Relaxed surfaces of FeGe (P6/mmm)

Miller indices refer to the conventional cell with roughly a = 5.0 Å, c = 4.1 Å. A slab's termination, or an adsorbate's site, needn't be the most stable one. Unless it was free, the lattice is the bulk crystal's, which may come from another functional.

A (0001) slab with O added as an adsorbate (Fe36Ge36O, net moment 0.6 μB), relaxed in RPBE with the first 36 atoms held:
73
Lattice="0 8.6527 0 -7.4935 4.3264 0 0 0 28.5288" pbc="T T F"
Ge -2.498 1.442 5.729
Ge -4.996 2.884 5.729
Ge 0 2.884 5.729
Ge -4.996 5.768 5.729
Ge 0 5.768 5.729
Ge -2.498 7.211 5.729
Ge 0 0 7.801
Ge -2.498 4.326 7.801
Ge -4.996 8.653 7.801
Fe -3.747 2.163 7.873
Fe -1.249 2.163 7.873
Fe -4.996 4.326 7.873
Fe 0 4.326 7.873
Fe -6.245 6.49 7.873
Fe -3.747 6.49 7.873
Fe -1.249 6.49 7.873
Fe -2.498 8.653 7.873
Fe -6.245 10.816 7.873
Ge -2.498 1.442 9.931
Ge -4.996 2.884 9.931
Ge 0 2.884 9.931
Ge -4.996 5.768 9.931
Ge 0 5.768 9.931
Ge -2.498 7.211 9.931
Ge 0 0 11.987
Fe -3.747 2.163 11.987
Fe -1.249 2.163 11.987
Fe -4.996 4.326 11.987
Ge -2.498 4.326 11.987
Fe 0 4.326 11.987
Fe -6.245 6.49 11.987
Fe -3.747 6.49 11.987
Fe -1.249 6.49 11.987
Ge -4.996 8.653 11.987
Fe -2.498 8.653 11.987
Fe -6.245 10.816 11.987
Ge -2.498 1.442 14.038
Ge -4.995 2.884 14.044
Ge -0.001 2.884 14.044
Ge -4.996 5.768 14.042
Ge 0 5.768 14.042
Ge -2.498 7.212 14.044
Fe -3.739 2.159 16.1
Fe -1.257 2.159 16.1
Ge -7.49 4.324 16.114
Fe -4.993 4.325 16.105
Ge -2.498 4.331 16.114
Fe -0.003 4.325 16.105
Fe -6.248 6.488 16.105
Fe -3.747 6.493 16.105
Fe -1.249 6.493 16.105
Ge -4.999 8.651 16.114
Fe -2.498 8.662 16.1
Fe -6.242 10.814 16.105
Ge -2.498 1.442 18.196
Ge -4.969 2.869 18.173
Ge -0.027 2.869 18.173
Ge -4.996 5.768 18.165
Ge 0 5.768 18.165
Ge -2.498 7.241 18.173
Fe -4.973 4.321 20.148
Fe -0.023 4.321 20.148
Fe -6.261 6.473 20.148
Fe -3.753 6.512 20.148
Fe -1.242 6.512 20.148
Fe -6.229 10.799 20.148
Fe -3.753 2.167 20.222
Fe -1.243 2.167 20.222
Fe -2.498 8.646 20.222
Ge -7.428 4.289 20.552
Ge -2.498 4.402 20.552
Ge -5.061 8.615 20.552
O -2.498 1.442 21.432
